Relaxed structures: I4/mcm CuAl2(110) on P3121 GaPO4(0001)

2 cells of CuAl2(110) on 2 of GaPO4(0001), with [001] along [1-210]; the film is strained by +1.1% and −1.0% in the plane and +0.1% along its normal. The learned potential PET-MAD placed the film on the substrate, for up to three pairs of terminations. DFT then relaxed up to 6 Å on each side of the interface, with the rest of the substrate held and the rest of the film rigid, and the same atoms of each slab alone.

The interface (24 Al, 12 Cu, 12 Ga, 48 O and 12 P atoms), relaxed in r2SCAN+rVV10:
108
Lattice="2.4212 4.1936 0 -7.2635 4.1936 0 0 0 48" pbc="T T F"
O -1.464 2.099 6.93
O -3.895 6.525 7.184
O 0.728 1.826 8.213
P -0.837 1.949 8.229
Ga -5.223 7.281 8.199
O -1.665 5.71 8.299
P -3.115 5.874 8.389
O -3.901 4.631 8.855
O 1.206 4.619 8.87
O -1.217 2.87 9.415
O -3.678 7.025 9.491
Ga -0.253 4.249 10.109
Ga -5.021 4.179 10.2
O -6.046 5.518 10.883
O -1.23 5.543 10.883
O 0.737 3.635 11.587
O -4.097 3.656 11.681
P -3.514 2.301 12.07
P 1.329 2.301 12.07
O -2.047 2.497 12.463
O -4.468 6.691 12.463
O 0.598 1.702 13.276
O -1.823 5.895 13.276
Ga -1.096 1.898 13.909
Ga -3.517 6.092 13.909
O -4.194 4.527 14.542
O 0.649 4.527 14.542
O -1.139 3.021 15.355
O -3.56 7.215 15.355
P -5.078 4.194 15.747
P -0.236 4.194 15.747
O -5.982 5.366 16.14
O -1.139 5.366 16.14
O -4.194 3.86 16.953
O 0.649 3.86 16.953
Ga -3.517 2.295 17.586
Ga 1.325 2.295 17.586
O -1.823 2.492 18.219
O -4.244 6.685 18.219
O 0.374 1.696 19.032
O -2.047 5.89 19.032
P -1.093 1.893 19.425
P -3.514 6.086 19.425
O -4.077 4.718 19.817
O 0.765 4.718 19.817
O -1.246 2.825 20.63
O -3.667 7.018 20.63
Ga -5.071 4.194 21.263
Ga -0.229 4.194 21.263
O -6.089 5.562 21.896
O -1.246 5.562 21.896
O -4.077 3.67 22.709
O 0.765 3.67 22.709
P -3.509 2.303 23.102
P -5.914 6.497 23.103
O -2.032 2.501 23.468
O -4.439 6.664 23.491
O 0.633 1.706 24.322
O -1.811 5.915 24.323
Ga -1.074 1.906 24.898
Ga -3.497 6.136 24.977
O 0.773 4.483 25.485
O -3.982 4.569 25.775
O -1.154 3.11 26.29
O -3.634 7.438 26.254
P -0.153 4.224 26.686
P -5.049 4.244 26.834
O -0.91 5.487 27.084
O -5.79 5.507 27.265
O 0.678 3.781 27.887
O -4.357 3.614 28.069
Ga -2.56 2.423 28.438
Al -5.855 6.595 28.686
Al -4.764 3.343 29.906
Cu -2.252 3.247 30.596
Cu -1.109 5.408 30.616
Cu -4.669 7.424 30.627
Cu -5.935 5.356 30.71
Al -3.473 5.326 31.294
Al -1.055 1.131 31.376
Al -0.979 3.938 32.647
Al -3.438 2.577 32.717
Al -5.775 3.889 32.714
Al 1.427 2.545 32.754
Al -3.355 5.279 34.021
Al -0.929 1.106 34.102
Cu -2.136 3.204 34.819
Cu -0.934 5.301 34.825
Cu -4.555 7.385 34.829
Cu -5.773 5.294 34.85
Al -4.561 3.195 35.622
Al 0.282 3.195 35.622
Al 0.231 0.425 36.947
Al -2.099 1.772 36.949
Al -2.19 4.618 36.947
Al -4.52 5.965 36.949
Al -4.567 3.194 38.34
Al 0.275 3.194 38.34
Cu -2.146 3.196 39.047
Cu -5.775 5.292 39.046
Cu -0.933 5.292 39.046
Cu -4.567 7.389 39.047
Al -0.933 1.098 39.912
Al -3.354 5.292 39.912
Al -3.382 2.51 41.183
Al -5.757 3.88 41.181
Al -0.915 3.88 41.181
Al -5.803 6.703 41.183

The slab of P3121 GaPO4(0001) alone (12 Ga, 48 O and 12 P atoms), relaxed in r2SCAN+rVV10:
72
Lattice="2.4212 4.1936 0 -7.2635 4.1936 0 0 0 34.56" pbc="T T F"
O -1.464 2.099 6.612
O -3.895 6.525 6.865
O 0.728 1.826 7.894
P -0.837 1.949 7.91
Ga -5.223 7.281 7.88
O -1.665 5.71 7.98
P -3.115 5.874 8.071
O -3.901 4.631 8.536
O 1.206 4.619 8.552
O -1.217 2.87 9.096
O -3.678 7.025 9.172
Ga -0.253 4.249 9.79
Ga -5.021 4.179 9.881
O -6.046 5.518 10.564
O -1.23 5.543 10.564
O 0.737 3.635 11.268
O -4.097 3.656 11.362
P -3.514 2.301 11.751
P 1.329 2.301 11.751
O -2.047 2.497 12.144
O -4.468 6.691 12.144
O 0.598 1.702 12.957
O -1.823 5.895 12.957
Ga -1.096 1.898 13.59
Ga -3.517 6.092 13.59
O -4.194 4.527 14.223
O 0.649 4.527 14.223
O -1.139 3.021 15.036
O -3.56 7.215 15.036
P -5.078 4.194 15.428
P -0.236 4.194 15.428
O -5.982 5.366 15.821
O -1.139 5.366 15.821
O -4.194 3.86 16.634
O 0.649 3.86 16.634
Ga -3.517 2.295 17.267
Ga 1.325 2.295 17.267
O -1.823 2.492 17.9
O -4.244 6.685 17.9
O 0.374 1.696 18.713
O -2.047 5.89 18.713
P -1.093 1.893 19.106
P -3.514 6.086 19.106
O -4.077 4.718 19.498
O 0.765 4.718 19.498
O -1.246 2.825 20.311
O -3.667 7.018 20.311
Ga -5.071 4.194 20.944
Ga -0.229 4.194 20.944
O -6.089 5.562 21.577
O -1.246 5.562 21.577
O -4.077 3.67 22.39
O 0.765 3.67 22.39
P -3.543 2.283 22.816
P 1.293 2.296 22.779
O -4.509 6.668 23.192
O -2.107 2.439 23.338
O 0.519 1.685 23.945
O -1.942 5.881 23.974
Ga -3.614 6.082 24.653
Ga -1.049 1.865 24.798
O -4.244 4.472 25.351
O 0.585 4.542 25.43
O -3.782 7.271 26.006
O -1.496 3.309 26.05
P -5.531 4.392 26.447
O -6.419 5.558 26.5
P -0.367 4.419 26.648
Ga -3.261 3.277 26.67
O -1.272 5.705 26.664
O -4.585 4.077 27.664
O 0.137 3.994 27.938

The strained slab of I4/mcm CuAl2(110) alone (24 Al and 12 Cu atoms), relaxed in r2SCAN+rVV10:
36
Lattice="2.4212 4.1936 0 -7.2635 4.1936 0 0 0 24" pbc="T T F"
Al -4.469 3.199 6.464
Al 0.373 3.199 6.464
Cu -2.048 3.199 6.924
Cu -5.68 5.296 6.924
Cu -0.838 5.296 6.925
Cu -4.47 7.392 6.923
Al -0.838 1.102 7.628
Al -3.259 5.296 7.628
Al -3.299 2.523 9.027
Al -5.64 3.875 9.027
Al -0.797 3.874 9.027
Al -5.72 6.717 9.027
Al -0.837 1.103 10.353
Al -3.258 5.297 10.353
Cu -2.047 3.199 11.132
Cu -5.68 5.296 11.133
Cu -0.838 5.296 11.133
Cu -4.468 7.393 11.132
Al -4.467 3.2 11.908
Al 0.375 3.2 11.908
Al -2.006 1.776 13.235
Al -6.939 4.623 13.233
Al -2.097 4.623 13.233
Al -4.427 5.97 13.235
Al -4.474 3.199 14.626
Al 0.368 3.199 14.626
Cu -2.053 3.2 15.333
Cu -5.682 5.297 15.332
Cu -0.84 5.297 15.332
Cu -4.474 7.394 15.333
Al -0.84 1.103 16.198
Al -3.261 5.297 16.198
Al -3.289 2.515 17.47
Al -5.664 3.885 17.468
Al -0.822 3.885 17.468
Al -5.71 6.708 17.47

The interface (24 Al, 12 Cu, 12 Ga, 48 O and 12 P atoms), relaxed in r2SCAN+rVV10:
108
Lattice="2.4212 4.1936 0 -7.2635 4.1936 0 0 0 48" pbc="T T F"
O -1.464 2.099 7.195
O -3.895 6.525 7.449
O 0.728 1.826 8.478
P -0.837 1.949 8.494
Ga -5.223 7.281 8.464
O -1.665 5.71 8.563
P -3.115 5.874 8.655
O -3.901 4.631 9.12
O 1.206 4.619 9.135
O -1.217 2.87 9.68
O -3.678 7.025 9.756
Ga -0.253 4.249 10.374
Ga -5.021 4.179 10.465
O -6.046 5.518 11.148
O -1.23 5.543 11.148
O 0.737 3.635 11.852
O -4.097 3.656 11.946
P -3.514 2.301 12.335
P 1.329 2.301 12.335
O -2.047 2.497 12.728
O -4.468 6.691 12.728
O 0.598 1.702 13.541
O -1.823 5.895 13.541
Ga -1.096 1.898 14.174
Ga -3.517 6.092 14.174
O -4.194 4.527 14.807
O 0.649 4.527 14.807
O -1.139 3.021 15.62
O -3.56 7.215 15.62
P -5.078 4.194 16.012
P -0.236 4.194 16.012
O -5.982 5.366 16.405
O -1.139 5.366 16.405
O -4.194 3.86 17.218
O 0.649 3.86 17.218
Ga -3.517 2.295 17.851
Ga 1.325 2.295 17.851
O -1.823 2.492 18.484
O -4.244 6.685 18.484
O 0.374 1.696 19.297
O -2.047 5.89 19.297
P -1.093 1.893 19.69
P -3.514 6.086 19.69
O -4.077 4.718 20.082
O 0.765 4.718 20.082
O -1.246 2.825 20.895
O -3.667 7.018 20.895
Ga -5.071 4.194 21.528
Ga -0.229 4.194 21.528
O -6.089 5.562 22.161
O -1.246 5.562 22.161
O -4.077 3.67 22.974
O 0.765 3.67 22.974
P -3.565 2.282 23.388
P -5.924 6.498 23.366
O -2.104 2.463 23.833
O -4.458 6.7 23.773
O 0.61 1.699 24.567
O -1.919 5.867 24.564
Ga -1.079 1.823 25.183
Ga -3.588 6.099 25.268
O 1.022 4.314 25.771
O -4.485 4.646 25.911
O -1.035 3.064 26.569
O -3.507 7.065 26.807
P 0.03 4.132 26.933
P -5.154 4.137 27.189
O -0.664 5.481 27.159
O -6.11 5.096 27.91
O 0.788 3.679 28.184
O -4.007 3.787 28.2
Ga -2.447 2.4 28.595
Al -6.437 5.146 29.752
Al 0.515 3.927 29.944
Al -4.243 3.849 30.085
Al -1.765 5.193 30.175
Al -4.121 6.61 30.99
Al -1.73 2.448 31.152
Cu -0.498 0.321 31.886
Cu 0.721 2.408 31.861
Cu -4.155 2.438 32.179
Cu -2.962 4.522 32.171
Al -5.408 4.548 32.797
Al -0.469 4.497 32.75
Al -0.515 1.723 34.082
Al -5.347 7.303 34.071
Al -2.83 3.064 34.215
Al -3.044 5.978 34.221
Al -5.344 4.511 35.497
Al -0.502 4.511 35.497
Cu -0.503 0.318 36.267
Cu -4.135 2.415 36.265
Cu 0.708 2.415 36.265
Cu -2.924 4.512 36.267
Al -1.712 2.415 37.019
Al -4.133 6.609 37.019
Al -4.16 3.823 38.352
Al 0.682 3.823 38.352
Al -6.536 5.195 38.353
Al -1.694 5.195 38.353
Al -1.716 2.411 39.751
Al -4.138 6.605 39.751
Cu -0.506 0.315 40.46
Cu -4.138 2.412 40.457
Cu 0.705 2.412 40.457
Cu -2.927 4.509 40.46
Al -5.348 4.511 40.88
Al -0.505 4.511 40.88

The strained slab of I4/mcm CuAl2(110) alone (24 Al and 12 Cu atoms), relaxed in r2SCAN+rVV10:
36
Lattice="2.4212 4.1936 0 -7.2635 4.1936 0 0 0 24" pbc="T T F"
Al -4.246 3.827 6.523
Al 0.597 3.827 6.523
Al -6.62 5.197 6.523
Al -1.778 5.197 6.523
Al -1.8 2.415 7.775
Al -4.221 6.609 7.775
Cu 0.622 2.415 8.652
Cu -3.011 4.512 8.652
Cu 1.831 4.512 8.652
Cu -1.8 6.609 8.652
Al -5.432 4.512 9.326
Al -0.589 4.512 9.326
Al -0.641 1.746 10.753
Al -2.957 3.084 10.752
Al -3.062 5.94 10.753
Al -5.378 7.278 10.752
Al -5.428 4.512 12.089
Al -0.586 4.512 12.089
Cu 0.624 2.415 12.857
Cu -3.008 4.512 12.858
Cu 1.834 4.512 12.858
Cu -1.798 6.609 12.857
Al -1.796 2.416 13.61
Al -4.217 6.609 13.61
Al -4.244 3.823 14.943
Al 0.598 3.823 14.943
Al -6.62 5.195 14.944
Al -1.778 5.195 14.944
Al -1.801 2.412 16.343
Al -4.222 6.605 16.343
Cu 0.62 2.412 17.048
Cu -1.801 6.606 17.048
Cu -3.011 4.509 17.052
Cu 1.831 4.509 17.052
Al -5.432 4.511 17.471
Al -0.59 4.511 17.471
